Relaxed structures: Fm-3m HfO2(111) on P-1 In4Sn3O12(01-1)

7 cells of HfO2(111) on 1 of In4Sn3O12(01-1), with [1-21] along [100]; the film is strained by +1.5% and +0.1% in the plane and −0.8% along its normal. The learned potential PET-MAD placed the film on the substrate, for up to three pairs of terminations. DFT then relaxed up to 6 Å on each side of the interface, with the rest of the substrate held and the rest of the film rigid, and the same atoms of each slab alone.

The interface (49 Hf, 32 In, 194 O and 24 Sn atoms), relaxed in r2SCAN+rVV10:
299
Lattice="6.1776 0 0 -3.0839 12.6525 0 0 0 56" pbc="T T F"
O -0.537 9.841 6.612
O 2.554 8.165 6.808
O -0.319 6.119 6.853
O 2.652 11.388 7.03
O -0.229 3.133 7.078
O 2.622 4.428 7.117
In -1.493 8.031 7.399
O 1.015 0.753 7.489
Sn 1.66 2.678 7.646
Sn 4.676 4.647 7.617
Sn -1.579 11.306 7.635
In 5.01 0.622 7.736
In 1.66 6.465 7.667
In 1.424 9.781 7.679
O 3.591 2.14 8.087
O 0.275 11.827 8.263
O 3.774 6.385 8.454
O 0.409 8.098 8.668
O -2.11 9.632 8.696
O 4.867 4.27 9.598
O 1.381 2.698 9.656
O 1.464 5.96 9.836
O 5.053 0.69 9.896
O 1.71 10.177 9.968
O -1.807 11.826 10.136
In 3.817 2.563 10.313
In 0.399 11.731 10.428
In 3.542 5.998 10.549
Sn 3.606 9.855 10.618
Sn 0.72 7.905 10.662
Sn 0.678 1.048 10.754
In 0.519 4.419 10.843
O 2.798 7.976 10.975
O -0.611 9.429 11.174
O -0.721 6.425 11.324
O 2.695 1.104 11.371
O 2.88 4.139 11.493
O -0.46 2.64 11.589
O 0.616 11.608 12.541
O 3.421 10.103 12.636
O 0.537 0.468 12.751
O 0.836 7.831 12.809
O 0.717 4.874 12.983
O 3.47 6.267 13.214
In -0.4 9.856 13.307
Sn 2.545 0.568 13.414
Sn -0.62 6.394 13.441
Sn 2.652 4.388 13.523
In 2.726 8.268 13.612
In -0.271 2.489 13.67
In 2.477 11.666 13.776
O 1.902 2.479 13.851
O 4.562 4.045 14.133
O 4.377 0.963 14.18
O -1.372 8.28 14.26
O -1.15 11.539 14.488
O 1.443 9.921 14.586
O -0.311 6.175 15.445
O 2.283 4.557 15.543
O 2.505 7.816 15.771
O -0.16 2.481 15.851
O 2.748 12.051 15.898
O 2.314 0.964 16.18
In 4.834 4.429 16.255
In 4.488 0.954 16.361
In -1.593 7.828 16.419
Sn -1.52 11.708 16.508
Sn 1.672 2.875 16.617
Sn 1.752 9.702 16.59
In 1.532 6.239 16.724
O -2.337 9.829 16.817
O 0.415 11.222 17.048
O 0.296 8.264 17.222
O 3.679 2.975 17.28
O 3.889 5.993 17.395
O 0.517 4.488 17.49
O 4.71 0.797 18.444
O -1.745 11.945 18.539
O 1.548 2.31 18.654
O 1.847 9.673 18.712
O 1.728 6.716 18.886
O -1.697 8.109 19.117
In 0.611 11.698 19.21
Sn 3.556 2.41 19.317
Sn 0.391 8.236 19.344
Sn 3.663 6.23 19.426
In -2.441 10.109 19.515
In 0.74 4.331 19.573
In 0.394 0.856 19.679
O 2.913 4.321 19.754
O -0.605 5.887 20.036
O 5.388 2.804 20.083
O -0.361 10.122 20.163
O 2.945 0.728 20.391
O 2.454 11.763 20.489
O 0.7 8.017 21.348
O 3.293 6.399 21.445
O 3.515 9.658 21.674
O 0.666 1.24 21.801
O 0.851 4.322 21.754
O 3.325 2.806 22.083
In -0.333 6.271 22.158
In -0.679 2.796 22.264
In -0.582 9.67 22.322
Sn 2.575 0.897 22.411
Sn 2.683 4.717 22.52
Sn 2.763 11.544 22.493
In 2.543 8.081 22.627
O -1.326 11.67 22.72
O 4.51 0.411 22.951
O 1.307 10.106 23.125
O 4.69 4.817 23.183
O -1.278 7.834 23.297
O 1.528 6.33 23.393
O -0.471 2.647 24.343
O 2.325 1.131 24.437
O 2.559 4.153 24.557
O 2.869 11.518 24.603
O 2.747 8.559 24.775
O -0.676 9.945 25.018
In 4.702 0.89 25.088
Sn 4.561 4.249 25.235
Sn 1.413 10.072 25.236
Sn -1.495 8.066 25.317
In -1.418 11.945 25.395
In 1.739 6.168 25.475
In 1.4 2.71 25.576
O 3.924 6.165 25.641
O 0.224 4.617 26
O 0.405 7.725 25.955
O 0.672 11.959 26.036
O 3.909 2.538 26.273
O 0.326 1.007 26.379
O 1.751 9.855 27.23
O -1.891 8.217 27.329
O -1.626 11.562 27.512
O 1.85 6.121 27.629
O 1.639 3.021 27.76
O 4.324 4.606 27.888
In 0.641 8.123 28.088
In 0.316 4.648 28.202
In 0.515 11.541 28.188
Sn 0.699 0.79 28.341
Sn 3.587 2.719 28.291
Sn 3.683 6.519 28.37
In 3.596 9.924 28.412
O 2.828 0.842 28.638
O 5.492 2.344 28.953
O -0.503 6.613 29.051
O -0.282 9.778 29.089
O 2.433 11.956 29.057
O 2.496 8.104 29.278
O 0.626 4.474 30.31
O 3.575 5.855 30.293
O 0.807 0.945 30.368
O 3.349 2.836 30.379
O 3.679 10.052 30.558
O 0.388 11.802 30.703
Hf -0.471 2.739 31.086
O 0.31 8.163 31.052
Hf -0.602 6.328 31.242
Hf -0.529 10.036 31.2
Hf 2.561 11.806 31.228
Hf 2.631 0.924 31.308
Hf 2.366 8.209 31.34
Hf 2.516 4.495 31.4
O 4.776 1.037 31.771
O 4.726 4.402 31.996
O 1.54 6.267 31.98
O 4.251 7.761 32.009
O 1.64 10.044 31.963
O 1.365 2.738 32.061
O -1.696 11.895 32.115
O -0.595 9.846 33.319
O 2.7 1.008 33.352
O 2.581 4.488 33.447
O -0.549 6.306 33.455
O 2.365 11.82 33.496
O -0.621 2.667 33.619
O 2.37 8.182 33.556
Hf -1.651 8.066 34.142
Hf 4.594 0.944 34.213
Hf 1.473 2.71 34.207
Hf 4.605 4.472 34.188
Hf 1.447 6.373 34.194
Hf 1.417 9.976 34.171
Hf -1.659 11.697 34.192
O 0.561 0.868 34.872
O 0.491 4.519 34.891
O 3.527 6.322 34.881
O 0.358 8.131 34.931
O 3.542 9.97 34.852
O 0.33 11.714 34.909
O 3.485 2.729 34.97
O 4.523 0.899 36.363
O 1.435 2.707 36.363
O 4.524 4.514 36.363
O 1.436 6.322 36.363
O -1.652 8.129 36.363
O 1.438 9.937 36.363
O -1.65 11.744 36.363
Hf 0.408 0.9 37.078
Hf 3.498 2.707 37.078
Hf 0.41 4.515 37.078
Hf 3.499 6.322 37.078
Hf 0.411 8.13 37.078
Hf 3.501 9.937 37.078
Hf 0.413 11.745 37.078
O 2.471 0.899 37.792
O -0.617 2.707 37.792
O 2.472 4.514 37.792
O -0.616 6.322 37.792
O 2.474 8.129 37.792
O -0.614 9.937 37.792
O 2.475 11.744 37.792
O 0.404 0.899 39.249
O 3.494 2.707 39.249
O 0.406 4.514 39.249
O 3.495 6.322 39.249
O 0.407 8.129 39.249
O 3.497 9.937 39.249
O 0.409 11.744 39.249
Hf 2.468 0.9 39.964
Hf -0.62 2.707 39.964
Hf 2.469 4.515 39.964
Hf -0.619 6.322 39.964
Hf 2.47 8.13 39.964
Hf -0.618 9.937 39.964
Hf 2.472 11.745 39.964
O 4.53 0.899 40.679
O 1.442 2.707 40.679
O 4.532 4.514 40.679
O 1.443 6.322 40.679
O -1.645 8.129 40.679
O 1.445 9.937 40.679
O -1.643 11.744 40.679
O 2.464 0.899 42.135
O -0.624 2.707 42.135
O 2.465 4.514 42.135
O -0.623 6.322 42.135
O 2.467 8.129 42.135
O -0.622 9.937 42.135
O 2.468 11.744 42.135
Hf 4.527 0.9 42.85
Hf 1.439 2.707 42.85
Hf 4.528 4.515 42.85
Hf 1.44 6.322 42.85
Hf -1.648 8.13 42.85
Hf 1.442 9.937 42.85
Hf -1.646 11.745 42.85
O 0.412 0.899 43.565
O 3.501 2.707 43.565
O 0.413 4.514 43.565
O 3.503 6.322 43.565
O 0.414 8.129 43.565
O 3.504 9.937 43.565
O 0.416 11.744 43.565
O 4.511 0.898 45.032
O 1.423 2.705 45.032
O 4.512 4.513 45.032
O 1.424 6.32 45.032
O -1.664 8.128 45.032
O 1.425 9.935 45.032
O -1.663 11.743 45.032
Hf 0.392 0.896 45.747
Hf 3.481 2.704 45.747
Hf 0.393 4.511 45.747
Hf 3.483 6.319 45.747
Hf 0.395 8.126 45.747
Hf 3.484 9.934 45.747
Hf 0.396 11.741 45.747
O 2.454 0.897 46.479
O -0.634 2.705 46.479
O 2.456 4.512 46.479
O -0.632 6.32 46.479
O 2.457 8.127 46.479
O -0.631 9.935 46.479
O 2.459 11.742 46.479
O 0.375 0.897 47.877
O 3.465 2.704 47.877
O 0.376 4.512 47.877
O 3.466 6.319 47.877
O 0.378 8.127 47.877
O 3.467 9.934 47.877
O 0.379 11.742 47.877
Hf 2.454 0.896 48.597
Hf -0.634 2.703 48.597
Hf 2.455 4.511 48.597
Hf -0.633 6.318 48.597
Hf 2.456 8.126 48.597
Hf -0.632 9.933 48.597
Hf 2.458 11.741 48.597
O 4.488 0.898 49.379
O 1.4 2.705 49.379
O 4.489 4.513 49.379
O 1.401 6.32 49.379
O -1.687 8.128 49.379
O 1.402 9.935 49.379
O -1.686 11.743 49.379

The strained slab of Fm-3m HfO2(111) alone (49 Hf and 98 O atoms), relaxed in r2SCAN+rVV10:
147
Lattice="6.1776 0 0 -3.0839 12.6525 0 0 0 32" pbc="T T F"
O 0.452 0.898 6.591
O 3.542 2.705 6.591
O 0.454 4.513 6.591
O 3.543 6.32 6.591
O 0.455 8.128 6.591
O 3.545 9.935 6.591
O 0.456 11.743 6.591
Hf 2.484 0.896 7.365
Hf -0.604 2.704 7.365
Hf 2.486 4.511 7.365
Hf -0.602 6.319 7.365
Hf 2.487 8.126 7.365
Hf -0.601 9.934 7.365
Hf 2.489 11.741 7.365
O 4.565 0.897 8.085
O 1.477 2.705 8.085
O 4.566 4.512 8.085
O 1.478 6.32 8.085
O -1.61 8.127 8.085
O 1.48 9.935 8.085
O -1.608 11.742 8.085
O 2.482 0.897 9.485
O -0.606 2.705 9.485
O 2.484 4.512 9.485
O -0.604 6.32 9.485
O 2.485 8.127 9.485
O -0.603 9.935 9.485
O 2.487 11.742 9.485
Hf 4.544 0.897 10.212
Hf 1.456 2.705 10.212
Hf 4.545 4.512 10.212
Hf 1.457 6.32 10.212
Hf -1.631 8.127 10.212
Hf 1.459 9.935 10.212
Hf -1.629 11.742 10.212
O 0.426 0.897 10.929
O 3.516 2.705 10.929
O 0.428 4.512 10.929
O 3.517 6.32 10.929
O 0.429 8.127 10.929
O 3.518 9.935 10.929
O 0.43 11.742 10.929
O 4.525 0.897 12.4
O 1.437 2.705 12.4
O 4.526 4.512 12.4
O 1.438 6.32 12.4
O -1.65 8.127 12.4
O 1.44 9.935 12.4
O -1.648 11.742 12.4
Hf 0.411 0.898 13.115
Hf 3.5 2.705 13.115
Hf 0.412 4.513 13.115
Hf 3.501 6.32 13.115
Hf 0.413 8.128 13.115
Hf 3.503 9.935 13.115
Hf 0.415 11.743 13.115
O 2.473 0.897 13.829
O -0.615 2.705 13.829
O 2.474 4.512 13.829
O -0.614 6.32 13.829
O 2.476 8.127 13.829
O -0.612 9.935 13.829
O 2.477 11.742 13.829
O 0.407 0.897 15.286
O 3.496 2.705 15.286
O 0.408 4.512 15.286
O 3.497 6.32 15.286
O 0.409 8.127 15.286
O 3.499 9.935 15.286
O 0.411 11.742 15.286
Hf 2.47 0.898 16.001
Hf -0.618 2.705 16.001
Hf 2.471 4.513 16.001
Hf -0.617 6.32 16.001
Hf 2.473 8.128 16.001
Hf -0.615 9.935 16.001
Hf 2.474 11.743 16.001
O 4.532 0.897 16.716
O 1.444 2.705 16.716
O 4.534 4.512 16.716
O 1.446 6.32 16.716
O -1.643 8.127 16.716
O 1.447 9.935 16.716
O -1.641 11.742 16.716
O 2.466 0.897 18.172
O -0.622 2.705 18.172
O 2.467 4.512 18.172
O -0.621 6.32 18.172
O 2.469 8.127 18.172
O -0.62 9.935 18.172
O 2.47 11.742 18.172
Hf 4.529 0.898 18.887
Hf 1.441 2.705 18.887
Hf 4.53 4.513 18.887
Hf 1.442 6.32 18.887
Hf -1.646 8.128 18.887
Hf 1.444 9.935 18.887
Hf -1.644 11.743 18.887
O 0.414 0.897 19.602
O 3.503 2.705 19.602
O 0.415 4.512 19.602
O 3.505 6.32 19.602
O 0.417 8.127 19.602
O 3.506 9.935 19.602
O 0.418 11.742 19.602
O 4.513 0.896 21.07
O 1.425 2.703 21.07
O 4.514 4.511 21.07
O 1.426 6.318 21.07
O -1.662 8.126 21.07
O 1.428 9.933 21.07
O -1.661 11.741 21.07
Hf 0.394 0.894 21.784
Hf 3.483 2.702 21.784
Hf 0.395 4.509 21.784
Hf 3.485 6.317 21.784
Hf 0.397 8.124 21.784
Hf 3.486 9.932 21.784
Hf 0.398 11.739 21.784
O 2.457 0.895 22.516
O -0.632 2.703 22.516
O 2.458 4.51 22.516
O -0.63 6.318 22.516
O 2.459 8.125 22.516
O -0.629 9.933 22.516
O 2.461 11.74 22.516
O 0.377 0.895 23.914
O 3.467 2.702 23.914
O 0.379 4.51 23.914
O 3.468 6.317 23.914
O 0.38 8.125 23.914
O 3.469 9.932 23.914
O 0.381 11.74 23.914
Hf 2.456 0.894 24.634
Hf -0.632 2.701 24.634
Hf 2.457 4.509 24.634
Hf -0.631 6.316 24.634
Hf 2.458 8.124 24.634
Hf -0.63 9.931 24.634
Hf 2.46 11.739 24.634
O 4.49 0.896 25.416
O 1.402 2.703 25.416
O 4.491 4.511 25.416
O 1.403 6.318 25.416
O -1.685 8.126 25.416
O 1.405 9.933 25.416
O -1.684 11.741 25.416

The interface (49 Hf, 32 In, 194 O and 24 Sn atoms), relaxed in r2SCAN+rVV10:
299
Lattice="6.1776 0 0 -3.0839 12.6525 0 0 0 56" pbc="T T F"
O 1.531 2.589 6.636
O 4.722 4.396 6.658
O 4.942 0.688 6.867
O 1.516 6.141 6.917
O 1.77 10.111 6.995
O -1.668 11.743 7.102
In 3.746 2.611 7.341
In 0.521 11.776 7.458
Sn 0.649 1.051 7.638
In 0.521 4.355 7.602
In 3.568 5.914 7.637
Sn 3.651 9.95 7.68
Sn 0.87 7.894 7.776
O 2.971 8.017 7.928
O -0.567 9.37 7.924
O -0.71 6.542 8.348
O 2.708 1.037 8.404
O -0.469 2.642 8.546
O 2.76 4.134 8.54
O 0.648 11.524 9.544
O 0.536 0.423 9.69
O 3.533 10.114 9.687
O 0.865 7.939 9.836
O 0.671 4.87 9.977
O 3.451 6.263 10.192
In -0.366 9.849 10.337
Sn 2.537 0.562 10.397
Sn -0.624 6.369 10.433
Sn 2.596 4.374 10.538
In -0.29 2.516 10.628
In 2.767 8.273 10.646
In 2.489 11.691 10.79
O 1.863 2.454 10.868
O 4.521 4.035 11.145
O 4.378 0.945 11.172
O -1.347 8.265 11.266
O -1.13 11.54 11.499
O 1.496 9.928 11.596
O 2.283 4.557 12.548
O -0.311 6.175 12.451
O 2.505 7.816 12.777
O -0.16 2.481 12.857
O 2.748 12.051 12.904
O 2.314 0.964 13.186
In 4.834 4.429 13.261
In 4.488 0.954 13.367
In -1.593 7.828 13.425
Sn -1.52 11.708 13.514
Sn 1.672 2.875 13.623
Sn 1.752 9.702 13.596
In 1.532 6.239 13.73
O -2.337 9.829 13.823
O 0.415 11.222 14.054
O 0.296 8.264 14.228
O 3.679 2.975 14.286
O 3.889 5.993 14.4
O 0.517 4.488 14.496
O 4.71 0.797 15.45
O -1.745 11.945 15.545
O 1.548 2.31 15.66
O 1.847 9.673 15.718
O 1.728 6.716 15.892
O -1.697 8.109 16.123
In 0.611 11.698 16.215
Sn 3.556 2.41 16.323
Sn 0.391 8.236 16.35
Sn 3.663 6.23 16.431
In -2.441 10.109 16.521
In 0.74 4.331 16.578
In 0.394 0.856 16.684
O 2.913 4.321 16.76
O -0.605 5.887 17.042
O 5.388 2.804 17.089
O -0.361 10.122 17.169
O 2.945 0.728 17.397
O 2.454 11.763 17.494
O 0.7 8.017 18.354
O 3.293 6.399 18.451
O 3.515 9.658 18.679
O 0.666 1.24 18.806
O 0.851 4.322 18.759
O 3.325 2.806 19.089
In -0.333 6.271 19.164
In -0.679 2.796 19.27
In -0.582 9.67 19.327
Sn 2.575 0.897 19.417
Sn 2.683 4.717 19.526
Sn 2.763 11.544 19.499
In 2.543 8.081 19.633
O -1.326 11.67 19.726
O 4.51 0.411 19.957
O 1.307 10.106 20.131
O 4.69 4.817 20.189
O -1.278 7.834 20.303
O 1.528 6.33 20.399
O 2.349 1.134 21.448
O -0.456 2.639 21.352
O 2.559 4.152 21.562
O 2.858 11.515 21.62
O 2.739 8.558 21.794
O -0.686 9.951 22.026
In 4.706 0.887 22.118
Sn 4.567 4.252 22.226
Sn -1.504 8.072 22.334
Sn 1.402 10.078 22.253
In -1.43 11.951 22.424
In 1.75 6.173 22.481
In 1.405 2.698 22.587
O 3.924 6.162 22.662
O 0.406 7.729 22.945
O 0.221 4.646 22.992
O 0.65 11.964 23.072
O 3.956 2.57 23.3
O 0.371 0.952 23.397
O 1.695 9.861 24.25
O -1.879 8.247 24.352
O 1.865 6.176 24.65
O -1.654 11.495 24.581
O 1.697 3.098 24.696
O 4.347 4.648 24.992
In 0.667 8.12 25.052
In 0.34 4.641 25.157
In 0.414 11.507 25.239
Sn 3.602 2.733 25.309
Sn 0.668 0.721 25.406
Sn 3.696 6.559 25.415
In 3.537 9.928 25.527
O 2.757 0.862 25.635
O 5.53 2.238 25.874
O 2.31 11.919 26.026
O -0.473 6.681 26.088
O -0.283 9.661 26.219
O 2.507 8.197 26.279
O 0.582 4.497 27.209
O 3.411 2.952 27.34
O 3.564 6.041 27.423
O 0.757 0.648 27.517
O -2.469 10.348 27.713
O 0.298 11.775 27.883
In -0.485 2.742 28.066
Sn -0.558 6.123 28.114
Sn -0.529 9.906 28.244
Sn 2.388 11.909 28.155
In 2.651 1.131 28.275
In 2.719 8.026 28.332
In 2.408 4.53 28.361
O -1.243 7.998 28.652
O 1.367 9.623 28.931
O 4.72 1.089 29.009
O 1.252 6.492 28.958
O 5.01 4.491 29.123
O 1.385 2.758 29.209
O 2.796 11.621 30.13
O -0.827 10.051 30.316
O 2.454 0.658 30.411
O 2.737 4.843 30.389
O 2.805 8.113 30.418
O -0.628 6.396 30.817
O 5.426 2.735 30.937
Hf 1.587 9.941 31.012
Hf 4.593 4.618 31.205
Hf 1.514 6.368 31.226
Hf 4.43 0.995 31.253
Hf 1.285 2.591 31.264
Hf -1.529 8.143 31.306
Hf -1.587 11.714 31.346
O 0.624 8.328 31.799
O 0.697 4.523 31.894
O 0.629 11.618 31.878
O 0.379 0.783 31.957
O 3.244 2.585 31.967
O 3.384 10.011 32.043
O 3.436 6.438 32.15
O 4.607 4.44 33.325
O -1.471 8.249 33.348
O 4.481 0.905 33.404
O 1.269 6.393 33.434
O -1.512 11.727 33.385
O 1.31 2.699 33.517
O 1.415 9.928 33.668
Hf 3.454 2.671 34.139
Hf 0.395 4.548 34.096
Hf 0.371 0.954 34.197
Hf 3.506 6.293 34.185
Hf 0.451 8.182 34.176
Hf 3.503 9.946 34.18
Hf 0.455 11.701 34.173
O 2.501 4.547 34.803
O 2.587 8.09 34.84
O 2.445 0.908 34.885
O 5.474 2.675 34.91
O -0.709 6.308 34.897
O 2.541 11.782 34.856
O -0.676 9.971 34.952
O 0.377 0.904 36.342
O 3.467 2.712 36.342
O 0.379 4.519 36.342
O 3.468 6.327 36.342
O 0.38 8.134 36.342
O 3.47 9.942 36.342
O 0.382 11.75 36.342
Hf 2.441 0.905 37.057
Hf -0.647 2.712 37.057
Hf 2.442 4.52 37.057
Hf -0.646 6.327 37.057
Hf 2.443 8.135 37.057
Hf -0.645 9.942 37.057
Hf 2.445 11.75 37.057
O 4.503 0.904 37.772
O 1.415 2.712 37.772
O 4.504 4.519 37.772
O 1.416 6.327 37.772
O -1.672 8.134 37.772
O 1.418 9.942 37.772
O -1.67 11.75 37.772
O 2.437 0.904 39.228
O -0.652 2.712 39.228
O 2.438 4.519 39.228
O -0.65 6.327 39.228
O 2.439 8.134 39.228
O -0.649 9.942 39.228
O 2.441 11.75 39.228
Hf 4.5 0.905 39.943
Hf 1.412 2.712 39.943
Hf 4.501 4.52 39.943
Hf 1.413 6.327 39.943
Hf -1.675 8.135 39.943
Hf 1.414 9.942 39.943
Hf -1.674 11.75 39.943
O 0.385 0.904 40.658
O 3.474 2.712 40.658
O 0.386 4.519 40.658
O 3.475 6.327 40.658
O 0.387 8.134 40.658
O 3.477 9.942 40.658
O 0.389 11.75 40.658
O 4.496 0.904 42.114
O 1.408 2.712 42.114
O 4.497 4.519 42.114
O 1.409 6.327 42.114
O -1.679 8.134 42.114
O 1.411 9.942 42.114
O -1.678 11.75 42.114
Hf 0.381 0.905 42.829
Hf 3.471 2.712 42.829
Hf 0.383 4.52 42.829
Hf 3.472 6.327 42.829
Hf 0.384 8.135 42.829
Hf 3.474 9.942 42.829
Hf 0.386 11.75 42.829
O 2.444 0.904 43.544
O -0.644 2.712 43.544
O 2.445 4.519 43.544
O -0.643 6.327 43.544
O 2.447 8.134 43.544
O -0.642 9.942 43.544
O 2.448 11.75 43.544
O 0.365 0.903 45.011
O 3.455 2.71 45.011
O 0.367 4.518 45.011
O 3.456 6.325 45.011
O 0.368 8.133 45.011
O 3.458 9.94 45.011
O 0.369 11.748 45.011
Hf 2.424 0.901 45.726
Hf 5.513 2.709 45.726
Hf 2.425 4.516 45.726
Hf -0.663 6.324 45.726
Hf 2.427 8.131 45.726
Hf -0.661 9.939 45.726
Hf 2.428 11.746 45.726
O 4.487 0.902 46.458
O 1.399 2.71 46.458
O 4.488 4.517 46.458
O 1.4 6.325 46.458
O -1.688 8.132 46.458
O 1.401 9.94 46.458
O -1.687 11.747 46.458
O 2.407 0.902 47.856
O 5.497 2.709 47.856
O 2.409 4.517 47.856
O -0.68 6.324 47.856
O 2.41 8.132 47.856
O -0.678 9.939 47.856
O 2.411 11.747 47.856
Hf 4.486 0.901 48.576
Hf 1.398 2.708 48.576
Hf 4.487 4.516 48.576
Hf 1.399 6.324 48.576
Hf -1.689 8.131 48.576
Hf 1.4 9.939 48.576
Hf -1.688 11.746 48.576
O 0.342 0.903 49.358
O 3.432 2.71 49.358
O 0.344 4.518 49.358
O 3.433 6.325 49.358
O 0.345 8.133 49.358
O 3.435 9.94 49.358
O 0.347 11.748 49.358
